Relaxed structures: Fm-3m CaO(100) on R-3m RbLaO2(10-14)

5 cells of CaO(100) on 2 of RbLaO2(10-14), with [031] along [1-210]; the film is strained by +2.7% and −1.8% in the plane and +0.0% along its normal. The learned potential PET-MAD placed the film on the substrate, for up to three pairs of terminations. DFT then relaxed up to 6 Å on each side of the interface, with the rest of the substrate held and the rest of the film rigid, and the same atoms of each slab alone.

The interface (40 Ca, 14 La, 68 O and 14 Rb atoms), relaxed in r2SCAN+rVV10:
136
Lattice="7.4447 0 0 0 7.7844 0 0 0 50.4" pbc="T T F"
Rb 0.004 4.903 7.261
Rb 3.726 4.903 7.261
O 1.86 7.276 7.463
O 5.582 7.276 7.463
La 3.721 0.943 7.579
La 7.443 0.943 7.579
O 1.861 2.611 7.761
O 5.583 2.611 7.761
O 0.003 1.218 9.903
O 3.725 1.218 9.903
La 1.858 2.841 10.13
La 5.581 2.841 10.13
Rb 1.865 6.656 10.198
Rb 5.587 6.656 10.198
O 0 4.396 10.408
O 3.722 4.396 10.408
O 1.861 2.97 12.621
O 5.583 2.97 12.621
Rb 0 0.664 12.859
Rb 3.722 0.664 12.859
La 0 4.557 12.859
La 3.722 4.557 12.859
O 1.861 6.144 13.097
O 5.583 6.144 13.097
O 0 4.75 15.308
O 3.722 4.75 15.308
Rb 1.861 2.445 15.546
Rb 5.583 2.445 15.546
La 1.861 6.337 15.546
La 5.583 6.337 15.546
O 0 0.139 15.784
O 3.722 0.139 15.784
O 1.861 6.53 17.996
O 5.583 6.53 17.996
La 0 0.332 18.234
La 3.722 0.332 18.234
Rb 0 4.224 18.234
Rb 3.722 4.224 18.234
O 1.861 1.919 18.472
O 5.583 1.919 18.472
O 0.012 0.522 20.694
O 3.713 0.517 20.697
La 1.864 2.104 20.925
La 5.587 2.119 20.929
Rb 1.818 6.009 20.922
Rb 5.609 5.999 20.929
O 0.035 3.675 21.177
O 3.708 3.781 21.18
O 5.574 2.279 23.251
O 1.986 2.334 23.396
La 3.707 4.036 23.529
Rb 3.594 0.153 23.605
La 0.029 3.749 23.634
Rb 7.278 7.582 23.622
O 1.718 5.448 23.815
O 5.63 5.232 23.908
Ca 1.27 5.837 26.233
O 0.362 3.474 26.295
Ca 2.618 2.605 26.443
Ca 5.634 4.418 26.398
O 1.923 0.342 26.46
Ca 7.066 1.176 26.543
O 4.821 1.862 26.517
O 3.424 4.961 26.456
O 6.418 6.707 26.546
Ca 4.186 7.365 26.588
Ca 1.899 0.343 28.818
O 7.125 1.189 28.821
Ca 4.876 1.964 28.824
O 2.625 2.695 28.795
Ca 0.42 3.524 28.793
O 5.644 4.283 28.8
Ca 3.387 5.016 28.807
O 1.184 5.801 28.81
Ca 6.418 6.591 28.833
O 4.143 7.363 28.837
O 1.911 0.374 31.199
Ca 7.122 1.152 31.199
O 4.889 1.931 31.199
Ca 2.656 2.709 31.199
O 0.422 3.488 31.199
Ca 5.633 4.266 31.199
O 3.4 5.045 31.199
Ca 1.167 5.823 31.199
O 6.378 6.601 31.199
Ca 4.145 7.38 31.199
Ca 1.911 0.374 33.596
O 7.122 1.152 33.596
Ca 4.889 1.931 33.596
O 2.656 2.709 33.596
Ca 0.422 3.488 33.596
O 5.633 4.266 33.596
Ca 3.4 5.045 33.596
O 1.167 5.823 33.596
Ca 6.378 6.601 33.596
O 4.145 7.38 33.596
O 1.911 0.374 35.993
Ca 7.122 1.152 35.993
O 4.889 1.931 35.993
Ca 2.656 2.709 35.993
O 0.422 3.488 35.993
Ca 5.633 4.266 35.993
O 3.4 5.045 35.993
Ca 1.167 5.823 35.993
O 6.378 6.601 35.993
Ca 4.145 7.38 35.993
Ca 1.911 0.374 38.39
O 7.122 1.152 38.39
Ca 4.889 1.931 38.39
O 2.656 2.709 38.39
Ca 0.422 3.488 38.39
O 5.633 4.266 38.39
Ca 3.4 5.045 38.39
O 1.167 5.823 38.39
Ca 6.378 6.601 38.39
O 4.145 7.38 38.39
O 1.911 0.373 40.768
Ca 7.124 1.153 40.777
O 4.888 1.93 40.768
Ca 2.657 2.71 40.777
O 0.422 3.487 40.768
Ca 5.635 4.267 40.777
O 3.4 5.043 40.768
Ca 1.168 5.824 40.777
O 6.377 6.6 40.768
Ca 4.146 7.381 40.777
Ca 1.913 0.371 43.136
O 7.122 1.149 43.106
Ca 4.891 1.928 43.136
O 2.655 2.706 43.106
Ca 0.424 3.485 43.136
O 5.633 4.263 43.106
Ca 3.402 5.042 43.136
O 1.166 5.82 43.106
Ca 6.38 6.599 43.136
O 4.144 7.377 43.106

The strained slab of Fm-3m CaO(100) alone (40 Ca and 40 O atoms), relaxed in r2SCAN+rVV10:
80
Lattice="7.4447 0 0 0 7.7844 0 0 0 30.24" pbc="T T F"
O 1.916 0.373 6.809
Ca 7.128 1.152 6.788
O 4.894 1.93 6.809
Ca 2.661 2.709 6.788
O 0.427 3.487 6.809
Ca 5.639 4.266 6.788
O 3.405 5.044 6.809
Ca 1.172 5.822 6.788
O 6.383 6.601 6.809
Ca 4.15 7.379 6.788
Ca 1.916 0.373 9.142
O 7.128 1.152 9.132
Ca 4.894 1.93 9.142
O 2.661 2.709 9.132
Ca 0.427 3.487 9.142
O 5.638 4.266 9.132
Ca 3.405 5.044 9.142
O 1.172 5.823 9.132
Ca 6.383 6.601 9.142
O 4.15 7.38 9.132
O 1.916 0.374 11.525
Ca 7.128 1.153 11.525
O 4.894 1.931 11.525
Ca 2.661 2.71 11.525
O 0.427 3.488 11.525
Ca 5.638 4.266 11.525
O 3.405 5.045 11.525
Ca 1.172 5.823 11.525
O 6.383 6.602 11.525
Ca 4.15 7.38 11.525
Ca 1.916 0.374 13.922
O 7.128 1.153 13.922
Ca 4.894 1.931 13.922
O 2.661 2.71 13.922
Ca 0.427 3.488 13.922
O 5.638 4.266 13.922
Ca 3.405 5.045 13.922
O 1.172 5.823 13.922
Ca 6.383 6.602 13.922
O 4.15 7.38 13.922
O 1.916 0.374 16.319
Ca 7.128 1.153 16.319
O 4.894 1.931 16.319
Ca 2.661 2.71 16.319
O 0.427 3.488 16.319
Ca 5.638 4.266 16.319
O 3.405 5.045 16.319
Ca 1.172 5.823 16.319
O 6.383 6.602 16.319
Ca 4.15 7.38 16.319
Ca 1.916 0.374 18.716
O 7.128 1.153 18.716
Ca 4.894 1.931 18.716
O 2.661 2.71 18.716
Ca 0.427 3.488 18.716
O 5.638 4.266 18.716
Ca 3.405 5.045 18.716
O 1.172 5.823 18.716
Ca 6.383 6.602 18.716
O 4.15 7.38 18.716
O 1.916 0.373 21.094
Ca 7.129 1.154 21.103
O 4.894 1.93 21.094
Ca 2.662 2.711 21.103
O 0.427 3.487 21.094
Ca 5.64 4.267 21.103
O 3.404 5.044 21.094
Ca 1.173 5.824 21.103
O 6.382 6.601 21.094
Ca 4.151 7.381 21.103
O 7.127 1.15 23.432
O 2.66 2.707 23.432
O 5.638 4.263 23.432
O 1.171 5.82 23.432
O 4.149 7.377 23.432
Ca 1.918 0.372 23.461
Ca 4.896 1.929 23.461
Ca 0.429 3.486 23.461
Ca 3.407 5.043 23.461
Ca 6.385 6.599 23.461
